Relaxed structures from a DFT study of these cases:
- tetrakis(dimethylamido)zirconium adsorbed on bare W(110)
- the reaction Zr(NMe2)4 → C8H23N4Zr* + H* (by C-H scission; Zr(NMe2)4 = tetrakis(dimethylamido)zirconium) on bare W(110)
- the reaction Zr(NMe2)4 → Zr(NMe2)3* + NMe2* (Zr(NMe2)4 = tetrakis(dimethylamido)zirconium) on bare W(110)

They can include metastable forms and reference structures, such as a clean host or a free molecule. Learned potentials proposed many of the starting structures, and made any amorphous part.

A slab (C8H24N4W64Zr), relaxed in r2SCAN+rVV10 with the first 32 atoms held:
101
Lattice="10.9511 0 0 -3.6504 10.3248 0 0 0 30" pbc="T T F"
W 0.913 1.291 6
W 3.65 1.291 6
W 6.388 1.291 6
W 9.126 1.291 6
W 0 3.872 6
W 2.738 3.872 6
W 5.476 3.872 6
W 8.213 3.872 6
W -0.913 6.453 6
W 1.825 6.453 6
W 4.563 6.453 6
W 7.301 6.453 6
W -1.825 9.034 6
W 0.913 9.034 6
W 3.65 9.034 6
W 6.388 9.034 6
W 0 0 8.235
W 2.738 0 8.235
W 5.476 0 8.235
W 8.213 0 8.235
W -0.913 2.581 8.235
W 1.825 2.581 8.235
W 4.563 2.581 8.235
W 7.301 2.581 8.235
W -1.825 5.162 8.235
W 0.913 5.162 8.235
W 3.65 5.162 8.235
W 6.388 5.162 8.235
W -2.738 7.744 8.235
W 0 7.744 8.235
W 2.738 7.744 8.235
W 5.476 7.744 8.235
W 0.914 1.286 10.472
W 3.653 1.286 10.463
W 6.384 1.295 10.471
W 9.127 1.29 10.476
W 0.001 3.872 10.471
W 2.721 3.883 10.487
W 5.459 3.884 10.481
W 8.208 3.874 10.471
W -0.893 6.443 10.482
W 1.847 6.437 10.494
W 4.547 6.465 10.487
W 7.305 6.452 10.463
W -1.822 9.032 10.466
W 0.928 9.019 10.483
W 3.65 9.033 10.471
W 6.393 9.035 10.472
W 5.471 0.019 12.616
W 8.219 0.017 12.616
W 1.81 2.544 12.598
W 4.569 2.55 12.627
W 7.304 2.579 12.634
W 10.025 2.571 12.616
W 6.42 5.167 12.627
W 9.107 5.16 12.616
W 0.009 7.737 12.608
W -2.721 7.757 12.623
W 5.506 7.77 12.598
W -3.642 10.319 12.641
W -0.92 10.304 12.623
W 0.89 5.123 12.804
W 3.649 5.164 12.774
W 2.767 7.778 12.803
H 4.905 2.786 14.833
H 6.312 4.777 14.834
N 4.178 4.792 14.951
N 0.473 5.061 15.066
H -1.638 5.35 15.131
N 2.687 8.194 15.065
H 1.713 10.089 15.129
H 3.15 2.951 15.201
H 5.571 6.376 15.2
H 1.243 3.09 15.314
Zr 2.398 6.049 15.336
H -0.688 6.828 15.312
H 4.801 8.124 15.313
H 0.635 8.703 15.311
H -0.51 3.206 15.381
C 4.125 3.398 15.373
C 5.475 5.309 15.373
H 4.109 9.738 15.378
C -0.707 5.767 15.571
C 1.629 9.073 15.57
C 0.424 3.718 15.665
C 3.937 8.688 15.663
H 4.391 3.275 16.432
H 5.679 5.101 16.432
H -0.799 5.651 16.661
H 1.709 9.2 16.659
H 0.468 3.782 16.762
H 3.892 8.626 16.761
H 0.988 7.051 17.241
N 2.712 5.827 17.394
H 4.351 4.662 17.98
C 1.64 6.589 18
C 3.539 5.241 18.416
H 0.983 5.967 18.628
H 2.012 7.417 18.626
H 2.963 4.566 19.07
H 3.988 6.007 19.068

A slab (C8H24N4W64Zr), relaxed in r2SCAN+rVV10 with the first 32 atoms held:
101
Lattice="10.9511 0 0 -3.6504 10.3248 0 0 0 30" pbc="T T F"
W 0.913 1.291 6
W 3.65 1.291 6
W 6.388 1.291 6
W 9.126 1.291 6
W 0 3.872 6
W 2.738 3.872 6
W 5.476 3.872 6
W 8.213 3.872 6
W -0.913 6.453 6
W 1.825 6.453 6
W 4.563 6.453 6
W 7.301 6.453 6
W -1.825 9.034 6
W 0.913 9.034 6
W 3.65 9.034 6
W 6.388 9.034 6
W 0 0 8.235
W 2.738 0 8.235
W 5.476 0 8.235
W 8.213 0 8.235
W -0.913 2.581 8.235
W 1.825 2.581 8.235
W 4.563 2.581 8.235
W 7.301 2.581 8.235
W -1.825 5.162 8.235
W 0.913 5.162 8.235
W 3.65 5.162 8.235
W 6.388 5.162 8.235
W -2.738 7.744 8.235
W 0 7.744 8.235
W 2.738 7.744 8.235
W 5.476 7.744 8.235
W 0.91 1.29 10.47
W 3.628 1.306 10.5
W 6.38 1.291 10.475
W 9.121 1.284 10.453
W 0 3.872 10.487
W 2.737 3.875 10.47
W 5.476 3.872 10.477
W 8.215 3.869 10.471
W 7.323 6.437 10.5
W -0.91 6.454 10.47
W 1.83 6.46 10.453
W 4.571 6.453 10.475
W -1.825 9.034 10.477
W 0.911 9.041 10.473
W 3.65 9.034 10.48
W 6.39 9.027 10.473
W 8.218 0.007 12.624
W 10.011 2.547 12.606
W 4.575 2.583 12.635
W 7.296 2.574 12.62
W 0.94 5.197 12.606
W 3.655 5.17 12.619
W 6.377 5.161 12.634
W 2.733 7.737 12.624
W 5.476 7.745 12.648
W -2.74 7.757 12.633
W 0.002 7.75 12.618
W -0.91 10.312 12.633
W 1.825 10.323 12.648
W 7.298 10.318 12.618
W 1.789 2.605 12.853
W -1.788 5.139 12.856
N 1.962 2.507 14.986
N 8.993 5.234 14.988
H 4.087 2.574 15.16
H 6.871 5.158 15.178
H 2.707 0.542 15.323
H 0.934 0.675 15.293
H 7.7 3.573 15.286
Zr 0.006 3.873 15.319
H 3.262 4.162 15.284
H -0.938 7.071 15.293
H 8.24 7.193 15.336
H 9.753 0.768 15.402
H 1.189 6.994 15.401
C 3.186 3.104 15.541
C 7.776 4.629 15.549
C 1.845 1.179 15.607
C -1.844 6.56 15.612
C 9.494 1.17 16.383
C 1.46 6.588 16.377
H 2.558 6.64 16.447
H 8.396 1.126 16.463
N 9.974 2.525 16.536
N 0.991 5.228 16.524
H 3.211 2.999 16.633
H 7.76 4.727 16.642
H 1.843 1.262 16.704
H -1.833 6.474 16.708
H 9.909 0.507 17.158
H 1.045 7.242 17.159
C 9.566 3.051 17.828
C 1.418 4.696 17.808
H 1.181 3.631 17.903
H -1.143 4.114 17.926
H 2.505 4.801 17.933
H 8.48 2.95 17.966
H 0.939 5.222 18.648
H 10.053 2.517 18.658

A slab (C8H24N4W64Zr), relaxed in r2SCAN+rVV10 with the first 32 atoms held:
101
Lattice="10.9511 0 0 -3.6504 10.3248 0 0 0 30" pbc="T T F"
W 0.913 1.291 6
W 3.65 1.291 6
W 6.388 1.291 6
W 9.126 1.291 6
W 0 3.872 6
W 2.738 3.872 6
W 5.476 3.872 6
W 8.213 3.872 6
W -0.913 6.453 6
W 1.825 6.453 6
W 4.563 6.453 6
W 7.301 6.453 6
W -1.825 9.034 6
W 0.913 9.034 6
W 3.65 9.034 6
W 6.388 9.034 6
W 0 0 8.235
W 2.738 0 8.235
W 5.476 0 8.235
W 8.213 0 8.235
W -0.913 2.581 8.235
W 1.825 2.581 8.235
W 4.563 2.581 8.235
W 7.301 2.581 8.235
W -1.825 5.162 8.235
W 0.913 5.162 8.235
W 3.65 5.162 8.235
W 6.388 5.162 8.235
W -2.738 7.744 8.235
W 0 7.744 8.235
W 2.738 7.744 8.235
W 5.476 7.744 8.235
W 0.903 1.289 10.465
W 3.648 1.287 10.46
W 6.37 1.303 10.484
W 9.104 1.306 10.489
W 0.005 3.875 10.473
W 2.755 3.859 10.483
W 5.473 3.868 10.488
W 8.21 3.878 10.473
W 1.847 6.437 10.489
W -0.907 6.452 10.474
W 4.57 6.451 10.473
W 7.312 6.468 10.452
W -1.824 9.036 10.475
W 0.915 9.025 10.465
W 3.651 9.04 10.473
W 6.385 9.039 10.474
W 8.222 0.003 12.63
W -0.889 2.588 12.617
W 1.791 2.577 12.618
W -1.815 5.172 12.629
W 0.913 5.171 12.63
W 6.41 5.194 12.617
W -0.001 7.733 12.64
W 8.203 7.729 12.631
W 2.736 7.768 12.617
W 5.481 7.756 12.629
W -0.938 10.289 12.58
W 1.833 10.291 12.618
W 7.291 10.32 12.64
W 4.522 2.524 12.713
W 7.334 2.625 12.836
W 3.681 5.208 12.836
H 5.759 0.677 14.941
N 4.321 2.231 14.953
N 7.617 2.672 14.996
H 2.386 3.088 14.962
N 3.631 5.492 14.997
Zr 5.593 4.043 15.1
H 7.486 0.54 15.215
H 9.639 3.302 15.242
H 8.459 4.634 15.176
H 1.661 4.665 15.212
H 5.205 6.933 15.179
H 3.559 7.609 15.244
H 4.11 0.161 15.338
H 2.434 1.361 15.355
C 4.848 0.963 15.471
C 2.956 2.318 15.486
C 8.62 3.612 15.537
C 4.187 6.748 15.539
H 9.025 1.245 15.661
C 7.941 1.411 15.691
C 2.332 5.382 15.689
H 1.817 6.351 15.656
H 7.402 6.635 16.335
H 5.093 1.016 16.544
H 2.938 2.564 16.56
H 8.578 3.631 16.635
H 4.218 6.715 16.637
H 7.627 1.44 16.745
H 2.46 5.097 16.743
N 6.254 4.963 16.833
C 7.05 6.098 17.218
H 5.166 3.343 17.624
H 7.933 5.796 17.805
H 6.479 6.806 17.84
C 5.766 4.207 17.96
H 6.58 3.798 18.581
H 5.112 4.802 18.619

A slab (C8H24N4W64Zr), relaxed in r2SCAN+rVV10 with the first 32 atoms held:
101
Lattice="10.9511 0 0 -3.6504 10.3248 0 0 0 30" pbc="T T F"
W 0.913 1.291 6
W 3.65 1.291 6
W 6.388 1.291 6
W 9.126 1.291 6
W 0 3.872 6
W 2.738 3.872 6
W 5.476 3.872 6
W 8.213 3.872 6
W -0.913 6.453 6
W 1.825 6.453 6
W 4.563 6.453 6
W 7.301 6.453 6
W -1.825 9.034 6
W 0.913 9.034 6
W 3.65 9.034 6
W 6.388 9.034 6
W 0 0 8.235
W 2.738 0 8.235
W 5.476 0 8.235
W 8.213 0 8.235
W -0.913 2.581 8.235
W 1.825 2.581 8.235
W 4.563 2.581 8.235
W 7.301 2.581 8.235
W -1.825 5.162 8.235
W 0.913 5.162 8.235
W 3.65 5.162 8.235
W 6.388 5.162 8.235
W -2.738 7.744 8.235
W 0 7.744 8.235
W 2.738 7.744 8.235
W 5.476 7.744 8.235
W 0.908 1.289 10.473
W 3.653 1.274 10.462
W 6.376 1.291 10.476
W 9.12 1.301 10.464
W -0.01 3.875 10.463
W 2.736 3.854 10.468
W 5.473 3.885 10.491
W 8.193 3.887 10.48
W -0.919 6.456 10.469
W 1.837 6.451 10.482
W 4.565 6.459 10.501
W 7.293 6.47 10.476
W -1.813 9.035 10.469
W 0.933 9.018 10.486
W 3.667 9.021 10.485
W 6.396 9.038 10.471
W 0.021 0.031 12.59
W 2.758 0.009 12.634
W 5.476 0.014 12.634
W 8.208 0.05 12.608
W 1.806 2.557 12.612
W 7.323 2.571 12.635
W 10.028 2.605 12.633
W 0.867 5.131 12.62
W 9.095 5.149 12.627
W -2.695 7.74 12.636
W -0.025 7.746 12.624
W 4.565 2.579 12.668
W 3.611 5.098 12.666
W 5.52 7.821 12.73
W 6.391 5.149 12.788
W 2.738 7.752 12.832
H 2.326 5.874 13.713
C 4.478 4.117 14.531
H 4.713 2.968 14.596
N 5.721 4.812 14.862
H -2.713 8.151 14.873
N 6.104 8.125 14.992
N 2.474 7.721 15.061
H 5.168 10.041 15.083
H 6.936 10.074 15.102
H 7.514 6.549 15.244
Zr 4.526 6.685 15.215
H 1.177 6.04 15.314
H 0.357 7.616 15.265
H 3.749 4.132 15.372
C 7.412 7.616 15.414
H 3.422 9.588 15.408
C 6.049 9.511 15.451
H 1.666 9.635 15.484
H 6.77 3.123 15.562
C 1.27 7.088 15.609
C 2.552 9.027 15.734
C 6.507 4.14 15.894
H 7.438 4.674 16.085
H 7.606 7.838 16.472
H 6.048 9.567 16.55
H 1.273 7.141 16.706
H 5.938 4.069 16.83
H 2.59 8.902 16.825
H 3.02 5.381 16.975
N 4.621 6.732 17.3
C 3.615 5.815 17.796
H 6.104 8.018 18.026
H 4.052 4.965 18.344
C 5.345 7.327 18.392
H 2.893 6.308 18.466
H 5.856 6.566 19.005
H 4.68 7.886 19.069

A slab (C8H24N4W64Zr), relaxed in r2SCAN+rVV10 with the first 32 atoms held:
101
Lattice="10.9511 0 0 -3.6504 10.3248 0 0 0 30" pbc="T T F"
W 0.913 1.291 6
W 3.65 1.291 6
W 6.388 1.291 6
W 9.126 1.291 6
W 0 3.872 6
W 2.738 3.872 6
W 5.476 3.872 6
W 8.213 3.872 6
W -0.913 6.453 6
W 1.825 6.453 6
W 4.563 6.453 6
W 7.301 6.453 6
W -1.825 9.034 6
W 0.913 9.034 6
W 3.65 9.034 6
W 6.388 9.034 6
W 0 0 8.235
W 2.738 0 8.235
W 5.476 0 8.235
W 8.213 0 8.235
W -0.913 2.581 8.235
W 1.825 2.581 8.235
W 4.563 2.581 8.235
W 7.301 2.581 8.235
W -1.825 5.162 8.235
W 0.913 5.162 8.235
W 3.65 5.162 8.235
W 6.388 5.162 8.235
W -2.738 7.744 8.235
W 0 7.744 8.235
W 2.738 7.744 8.235
W 5.476 7.744 8.235
W 0.916 1.286 10.471
W 3.648 1.294 10.463
W 6.387 1.296 10.472
W 9.125 1.291 10.476
W 0 3.873 10.472
W 2.723 3.887 10.483
W 5.473 3.873 10.466
W 8.208 3.871 10.471
W -0.896 6.442 10.487
W 1.804 6.468 10.493
W 4.544 6.463 10.482
W 7.296 6.454 10.462
W -1.808 9.023 10.482
W 0.93 9.024 10.487
W 3.65 9.034 10.471
W 6.394 9.032 10.472
W 2.733 0.032 12.626
W 5.49 0.037 12.599
W 8.227 0.012 12.616
W 10.948 0.004 12.634
W 1.83 2.562 12.616
W 4.57 2.601 12.623
W 7.292 2.587 12.641
W 10.034 2.566 12.616
W 6.371 5.148 12.621
W 9.096 5.136 12.597
W 3.64 5.167 12.607
W 5.495 7.747 12.616
W 8.182 7.739 12.626
W 0.883 5.128 12.803
W 0.003 7.743 12.777
W 2.76 7.783 12.803
H -2.66 8.108 14.824
H -1.254 10.119 14.846
N -0.526 8.113 14.956
H 1.963 2.824 15.111
N 0.965 4.709 15.065
H 5.292 7.579 15.133
N 3.178 7.845 15.064
H -1.903 6.52 15.214
H 0.499 9.955 15.21
H 3.022 4.221 15.315
H -1.151 4.757 15.311
H 4.358 6.089 15.303
Zr 1.253 6.853 15.336
H 2.399 9.812 15.31
H -0.441 3.151 15.384
C -1.82 7.591 15.374
C -0.475 9.506 15.384
H 4.152 9.705 15.372
C 2.031 3.837 15.565
C 4.364 7.148 15.568
C -0.28 4.205 15.664
C 3.222 9.189 15.66
H -2.035 7.811 16.428
H -0.737 9.622 16.444
H 1.948 3.694 16.652
H 4.454 7.261 16.658
H -0.236 4.27 16.761
H 3.181 9.128 16.758
H 2.679 5.866 17.24
N 0.939 7.068 17.395
C 2.021 6.317 18
H -0.722 8.199 17.983
C 0.098 7.632 18.418
H 1.659 5.484 18.624
H 2.67 6.947 18.63
H -0.34 6.852 19.062
H 0.658 8.31 19.081

A slab (C8H24N4W64Zr), relaxed in r2SCAN+rVV10 with the first 32 atoms held:
101
Lattice="10.9511 0 0 -3.6504 10.3248 0 0 0 30" pbc="T T F"
W 0.913 1.291 6
W 3.65 1.291 6
W 6.388 1.291 6
W 9.126 1.291 6
W 0 3.872 6
W 2.738 3.872 6
W 5.476 3.872 6
W 8.213 3.872 6
W -0.913 6.453 6
W 1.825 6.453 6
W 4.563 6.453 6
W 7.301 6.453 6
W -1.825 9.034 6
W 0.913 9.034 6
W 3.65 9.034 6
W 6.388 9.034 6
W 0 0 8.235
W 2.738 0 8.235
W 5.476 0 8.235
W 8.213 0 8.235
W -0.913 2.581 8.235
W 1.825 2.581 8.235
W 4.563 2.581 8.235
W 7.301 2.581 8.235
W -1.825 5.162 8.235
W 0.913 5.162 8.235
W 3.65 5.162 8.235
W 6.388 5.162 8.235
W -2.738 7.744 8.235
W 0 7.744 8.235
W 2.738 7.744 8.235
W 5.476 7.744 8.235
W 0.898 1.305 10.482
W 3.649 1.292 10.466
W 6.383 1.291 10.472
W 9.126 1.291 10.472
W -0.021 3.887 10.495
W 2.719 3.881 10.483
W 5.471 3.874 10.465
W 8.229 3.86 10.487
W -0.896 6.441 10.488
W 7.317 6.441 10.481
W 1.824 6.453 10.471
W 4.569 6.452 10.469
W -1.827 9.038 10.463
W 0.912 9.039 10.471
W 3.65 9.034 10.476
W 6.393 9.03 10.471
W 2.75 0.018 12.621
W 5.467 0.006 12.641
W 1.821 2.586 12.605
W 4.547 2.572 12.629
W 7.27 2.559 12.601
W 3.671 5.166 12.612
W 6.353 5.157 12.623
W 5.471 7.744 12.633
W -2.744 7.774 12.627
W 0.018 7.777 12.598
W 2.751 7.75 12.616
W -3.645 10.307 12.62
W 4.554 10.309 12.613
W 10.007 2.549 12.79
W 0.936 5.194 12.813
W 9.124 5.164 12.778
H 7.897 7.551 14.788
H -0.012 0.178 15.006
N 1.358 5.216 15.042
N 8.615 5.541 14.958
H 6.487 5.582 14.994
N 10.082 2.128 15.083
H -1.299 7.386 15.198
H 1.156 1.49 15.272
H 7.971 2.26 15.337
H 2.266 3.317 15.326
H 7.211 3.975 15.254
Zr -0.568 4.272 15.345
H 0.721 7.224 15.331
H 8.611 0.626 15.37
H 3.392 4.658 15.361
C -2.281 6.944 15.35
H 2.464 6.993 15.373
C 0.144 1.162 15.508
C 7.341 5.032 15.465
C 8.817 1.664 15.676
C 2.372 4.354 15.658
C 1.503 6.539 15.663
H 8.364 7.086 16.395
H 7.247 5.2 16.547
H 0.067 0.944 16.583
H 8.863 1.693 16.775
H 2.304 4.403 16.755
H 1.47 6.456 16.757
N -0.616 4.616 17.429
H -0.949 6.683 17.638
H -0.055 2.597 17.693
C -0.837 5.786 18.247
C -0.278 3.491 18.28
H 0.61 3.7 18.899
H -1.736 5.688 18.877
H 0.009 5.961 18.931
H -1.097 3.232 18.97

A slab (C8H24N4W64Zr), relaxed in r2SCAN+rVV10 with the first 32 atoms held:
101
Lattice="10.9511 0 0 -3.6504 10.3248 0 0 0 30" pbc="T T F"
W 0.913 1.291 6
W 3.65 1.291 6
W 6.388 1.291 6
W 9.126 1.291 6
W 0 3.872 6
W 2.738 3.872 6
W 5.476 3.872 6
W 8.213 3.872 6
W -0.913 6.453 6
W 1.825 6.453 6
W 4.563 6.453 6
W 7.301 6.453 6
W -1.825 9.034 6
W 0.913 9.034 6
W 3.65 9.034 6
W 6.388 9.034 6
W 0 0 8.235
W 2.738 0 8.235
W 5.476 0 8.235
W 8.213 0 8.235
W -0.913 2.581 8.235
W 1.825 2.581 8.235
W 4.563 2.581 8.235
W 7.301 2.581 8.235
W -1.825 5.162 8.235
W 0.913 5.162 8.235
W 3.65 5.162 8.235
W 6.388 5.162 8.235
W -2.738 7.744 8.235
W 0 7.744 8.235
W 2.738 7.744 8.235
W 5.476 7.744 8.235
W 0.894 1.3 10.476
W 3.653 1.286 10.46
W 6.387 1.294 10.479
W 9.121 1.289 10.48
W -0.019 3.882 10.485
W 2.738 3.877 10.471
W 5.472 3.883 10.485
W 8.23 3.858 10.496
W -0.903 6.445 10.49
W 7.317 6.437 10.482
W 1.84 6.455 10.482
W 4.572 6.453 10.476
W -1.822 9.035 10.466
W 0.916 9.035 10.463
W 3.648 9.039 10.479
W 6.383 9.037 10.465
W 2.735 0.014 12.609
W 5.452 0.004 12.643
W 1.811 2.566 12.581
W 4.552 2.558 12.629
W 7.286 2.583 12.627
W 6.373 5.148 12.645
W 5.466 7.745 12.64
W 2.703 7.781 12.614
W 8.189 7.779 12.617
W 4.549 10.31 12.622
W 7.301 10.289 12.62
W 3.623 5.125 12.747
W 0.979 5.189 12.679
W -0.005 7.746 12.674
W 10.037 2.558 12.791
W -1.809 5.168 12.816
H 5.12 6.077 13.763
C -1.551 7.007 14.389
N 2.365 5.162 14.673
H -0.596 7.486 14.761
H -2.374 7.679 14.763
N -1.742 5.663 14.911
H 2.215 7.283 14.9
N 10.114 2.347 15.048
H 2.645 3.084 15.065
H 10.732 0.317 15.216
H 8.042 2.788 15.219
Zr 0.002 4.372 15.169
H 1.091 1.493 15.354
H 7.182 5.977 15.418
C 2.596 6.405 15.449
H 8.469 1.103 15.528
C 2.814 4.053 15.55
C 0.046 1.318 15.614
H 3.663 6.541 15.65
C 8.797 2.141 15.674
H 3.893 4.111 15.74
C 8.101 5.584 15.871
H 7.923 4.551 16.157
H 2.056 6.382 16.403
H 2.313 4.095 16.53
H -0.065 1.264 16.707
H 8.838 2.343 16.756
H 8.337 6.161 16.77
H -0.454 7.039 17.026
N 0.053 5.007 17.185
H 0.616 3.059 17.769
C -0.18 6.3 17.782
C 0.433 4.049 18.201
H 0.717 6.677 18.301
H -0.985 6.271 18.534
H 1.353 4.345 18.734
H -0.353 3.926 18.963

A slab (C8H24N4W64Zr), relaxed in r2SCAN+rVV10 with the first 32 atoms held:
101
Lattice="10.9511 0 0 -3.6504 10.3248 0 0 0 30" pbc="T T F"
W 0.913 1.291 6
W 3.65 1.291 6
W 6.388 1.291 6
W 9.126 1.291 6
W 0 3.872 6
W 2.738 3.872 6
W 5.476 3.872 6
W 8.213 3.872 6
W -0.913 6.453 6
W 1.825 6.453 6
W 4.563 6.453 6
W 7.301 6.453 6
W -1.825 9.034 6
W 0.913 9.034 6
W 3.65 9.034 6
W 6.388 9.034 6
W 0 0 8.235
W 2.738 0 8.235
W 5.476 0 8.235
W 8.213 0 8.235
W -0.913 2.581 8.235
W 1.825 2.581 8.235
W 4.563 2.581 8.235
W 7.301 2.581 8.235
W -1.825 5.162 8.235
W 0.913 5.162 8.235
W 3.65 5.162 8.235
W 6.388 5.162 8.235
W -2.738 7.744 8.235
W 0 7.744 8.235
W 2.738 7.744 8.235
W 5.476 7.744 8.235
W 0.925 1.282 10.483
W 3.637 1.294 10.489
W 6.385 1.293 10.462
W 9.121 1.286 10.465
W 0.005 3.856 10.458
W 2.733 3.881 10.471
W 5.478 3.873 10.469
W 8.211 3.876 10.474
W 7.298 6.449 10.469
W -0.908 6.451 10.478
W 1.811 6.478 10.48
W 4.548 6.465 10.478
W -1.802 9.018 10.494
W 0.917 9.027 10.499
W 3.649 9.037 10.468
W 6.391 9.032 10.467
W 5.484 0.024 12.613
W 8.211 0.015 12.605
W 4.597 2.596 12.611
W 7.307 2.585 12.64
W 10.033 2.587 12.614
W 0.887 5.111 12.63
W 3.619 5.141 12.62
W 6.373 5.162 12.629
W 9.117 5.153 12.628
W 5.497 7.736 12.609
W 8.189 7.735 12.62
W 7.276 10.319 12.612
W 2.763 0.051 12.743
W 1.8 2.553 12.733
W -0.045 7.745 12.824
W 2.775 7.762 12.772
N 2.219 1.317 14.505
H 0.362 0.268 14.833
H 4.154 2.127 14.924
N -0.303 7.623 15.02
N 3.083 7.655 15.036
Zr 1.412 6.251 15.117
H -1.657 5.983 15.171
H 5.048 6.817 15.234
C 1.042 0.986 15.329
H 3.773 5.643 15.339
H -2.416 7.593 15.269
H 2.675 9.718 15.298
C 3.213 1.88 15.436
H 0.744 9.41 15.427
H 0.46 1.875 15.585
C 4.024 6.691 15.622
C -1.522 7.001 15.551
H 4.34 9.253 15.609
C 3.296 8.932 15.726
H 2.824 2.793 15.904
C -0.045 8.8 15.856
H -0.949 9.413 15.909
H -0.605 3.826 16.051
H 3.469 1.16 16.225
H 1.349 0.492 16.262
H -1.484 6.949 16.648
H 4.045 6.766 16.718
N 0.842 5.148 16.784
H 3.076 8.841 16.802
H 0.221 8.509 16.886
C -0.164 4.134 17.001
H 0.257 3.242 17.493
H -0.974 4.504 17.649
H 2.136 6.409 17.871
C 1.435 5.578 18.032
H 1.999 4.773 18.528
H 0.676 5.936 18.745
